Relaxed structures: Im-3m Nb(110) on F-43m CdTe(110)

4 cells of Nb(110) on 1 of CdTe(110), with [1-10] along [1-10]; the film is strained by −0.9% and −0.9% in the plane and +1.6% along its normal. The learned potential PET-MAD placed the film on the substrate, for up to three pairs of terminations. DFT then relaxed up to 6 Å on each side of the interface, with the rest of the substrate held and the rest of the film rigid, and the same atoms of each slab alone.

The interface (Cd10Nb20Te10), relaxed in r2SCAN+rVV10:
40
Lattice="4.6152 0 0 0 6.5269 0 0 0 46.08" pbc="T T F"
Te 4.613 5.041 6.635
Cd 2.304 3.733 7.442
Cd 4.614 6.459 9.055
Te 2.305 1.579 9.184
Cd 2.308 3.264 11.446
Te 0 4.895 11.446
Cd 0 0 13.754
Te 2.308 1.632 13.754
Cd 2.308 3.264 16.061
Te 0 4.895 16.061
Cd 0 0 18.369
Te 2.308 1.632 18.369
Cd 2.308 3.264 20.676
Te 0 4.895 20.676
Cd 0 0 22.984
Te 2.308 1.632 22.984
Cd 2.307 3.28 25.273
Te 0 4.895 25.267
Te 2.309 1.873 27.805
Cd 0.013 6.074 27.796
Nb 4.609 1.748 29.919
Nb 2.302 0.026 30.055
Nb 2.301 3.459 30.11
Nb 4.607 4.973 30.355
Nb 4.608 0.126 32.425
Nb 2.301 1.718 32.37
Nb 4.608 3.305 32.459
Nb 2.3 4.992 32.509
Nb 2.301 0.084 34.775
Nb 4.609 1.716 34.775
Nb 2.301 3.347 34.775
Nb 4.609 4.979 34.775
Nb 4.608 0.082 37.15
Nb 2.3 1.714 37.15
Nb 4.608 3.346 37.15
Nb 2.3 4.978 37.15
Nb 2.3 0.079 39.404
Nb 4.607 1.71 39.404
Nb 2.3 3.342 39.404
Nb 4.607 4.974 39.404

The strained slab of Im-3m Nb(110) alone (Nb20), relaxed in r2SCAN+rVV10:
20
Lattice="4.6152 0 0 0 6.5269 0 0 0 22.4" pbc="T T F"
Nb 2.299 0.1 6.603
Nb 4.607 1.731 6.603
Nb 2.299 3.363 6.603
Nb 4.607 4.995 6.603
Nb 4.606 0.1 8.855
Nb 2.299 1.732 8.855
Nb 4.606 3.364 8.855
Nb 2.299 4.996 8.855
Nb 2.299 0.101 11.197
Nb 4.607 1.733 11.197
Nb 2.299 3.365 11.197
Nb 4.607 4.997 11.197
Nb 4.606 0.1 13.573
Nb 2.299 1.732 13.573
Nb 4.606 3.364 13.573
Nb 2.299 4.995 13.573
Nb 2.298 0.096 15.826
Nb 4.605 1.728 15.826
Nb 2.298 3.36 15.826
Nb 4.605 4.991 15.826
